Relaxed point defects in KBa7Sc4Nb4O24 (P-43m)

Each is one defect in a periodic cell, named by the atoms that it adds and removes. Nearby atoms may have rearranged, and its site needn't be the most stable one. Unless it was free, the lattice is the bulk crystal's, which may come from another functional.

One O vacancy (Ba14K2Nb8O47Sc8), relaxed in r2SCAN:
79
Lattice="8.2317 8.2317 0 8.2317 0 8.2317 -16.4634 -16.4634 -16.4634" pbc="T T T"
Sc -14.415 -14.415 -14.624
Sc -10.284 -10.284 -14.415
O -12.339 -14.407 -14.318
O -6.158 -8.259 -14.283
Ba -12.284 -12.284 -12.367
Ba -8.24 -12.338 -12.354
Ba -8.295 -8.295 -12.366
O -10.292 -10.292 -12.3
O -6.162 -8.1 -10.517
O -4.254 -6.175 -10.447
Sc -10.272 -14.407 -10.304
Nb -10.271 -10.271 -10.271
O -8.293 -10.313 -10.315
Sc -6.173 -10.291 -10.308
O -2.068 -4.063 -10.292
Nb -6.194 -6.194 -10.078
Ba -8.243 -12.322 -8.259
O -6.183 -6.183 -8.25
O -2.085 -2.085 -8.299
O -6.147 -10.32 -8.176
Ba -4.051 -8.28 -8.191
O -2.086 -6.149 -8.179
Ba -4.069 -4.069 -8.196
K -0.045 -0.045 -8.196
O -4.17 -10.297 -6.186
O -6.146 -8.299 -6.152
O -2.086 -8.169 -6.167
O -4.063 -6.17 -6.195
Nb -2.038 -6.187 -6.188
O -2.054 -4.17 -6.19
O 0.065 -2.086 -6.165
Sc -2.046 -2.046 -6.191
Nb 2.041 -2.037 -6.189
O -0.027 -6.158 -6.052
O 2.056 -4.107 -6.086
Sc 2.058 2.058 -6.115
O -2.106 -6.169 -4.184
O 2.06 -2.04 -4.178
Ba -4.106 -8.24 -4.123
Ba -4.104 -4.104 -4.123
Ba -0.061 -4.049 -4.134
O -2.058 -2.058 -4.069
Ba -0.007 -0.007 -4.124
O 2.065 2.065 -4.071
O 0.132 -6.162 -2.285
O 2.057 -4.254 -2.216
O -2.082 -8.293 -2.084
Sc -2.059 -6.173 -2.076
O -2.051 -4.062 -2.061
O -0.06 -2.089 -2.081
O 4.169 -2.068 -2.061
Sc 2.056 -2.041 -2.072
O 2.084 0.065 -2.098
Nb 2.044 2.044 -2.097
O 4.059 2.062 -2.069
Nb -2.036 -2.036 -2.041
O 2.08 2.08 -0.087
O 6.148 6.148 -0.065
K -0.013 -0.013 -0.026
Ba 4.142 -0.011 -0.027
Ba 4.13 4.13 -0.022
Ba 8.183 4.18 0.041
O 2.083 -2.086 0.053
O 6.144 2.085 0.055
O 2.062 -4.063 2.037
O 4.062 -2.054 2.042
Nb 2.045 -2.038 2.044
Nb 6.194 2.041 2.043
O 6.167 4.062 2.046
O 6.146 0.065 2.066
O 8.165 2.086 2.08
O 8.295 6.146 2.064
O 10.294 6.126 4.047
Ba 4.183 -0.061 4.098
O 6.191 2.06 4.054
O 8.297 2.084 6.133
O 10.293 4.059 6.163
O 12.402 6.18 6.171
O 14.375 8.171 6.151
